Relaxed point defects in La2Pt4In3 (C2/m)

Each is one defect in a periodic cell, named by the atoms that it adds and removes. Nearby atoms may have rearranged, and its site needn't be the most stable one. Unless it was free, the lattice is the bulk crystal's, which may come from another functional.

One La vacancy (In18La11Pt24), relaxed in r2SCAN:
53
Lattice="5.5274 -6.2352 7.8095 5.5274 6.2352 7.8095 -13.9827 24.9407 -1.2678" pbc="T T T"
In -9.603 20.703 1.215
In -2.632 6.235 1.791
In -7.734 18.706 2.941
Pt -10.284 22.845 2.855
Pt -5.087 14.563 3.127
Pt -3.32 8.309 3.467
Pt -3.351 12.47 3.519
In -0.728 4.108 3.584
In -0.728 8.363 3.584
Pt 1.871 0 3.712
Pt 1.867 4.191 3.721
In -5.835 16.61 4.727
In -5.835 20.801 4.727
In 1.186 2.103 5.409
In 1.046 6.235 5.566
La -2.886 10.408 5.713
La -2.886 14.533 5.713
Pt -7.286 18.706 5.749
Pt -7.38 22.86 5.771
Pt -7.38 27.021 5.771
La 4.097 0 6.338
Pt -0.526 8.38 6.343
La 4.216 -4.135 6.352
La 4.216 4.135 6.352
Pt -0.292 12.47 6.407
Pt -2.482 12.47 7.944
Pt -2.682 16.544 7.932
Pt -2.682 20.867 7.932
La -6.999 20.804 8.023
La -7.1 24.941 8.02
La -6.999 29.077 8.023
Pt 4.393 -2.088 8.603
Pt 4.393 2.088 8.603
Pt 4.554 6.235 8.625
La -0.061 10.314 8.654
La -0.061 14.627 8.654
In -4.148 18.706 8.898
In -4.076 22.943 9.024
In 2.858 4.228 9.555
In 2.858 8.242 9.555
In -2.135 16.846 10.651
In -2.135 20.565 10.651
Pt -4.757 20.801 10.664
Pt 0.394 12.47 10.827
Pt -4.837 24.941 10.828
Pt 0.44 16.613 10.937
Pt 2.208 10.396 11.276
In 4.792 6.235 11.416
Pt 7.394 2.045 11.53
In -0.342 18.706 12.557
In 6.713 4.132 13.218
La 2.704 12.47 13.543
Pt 5.001 10.325 14.152
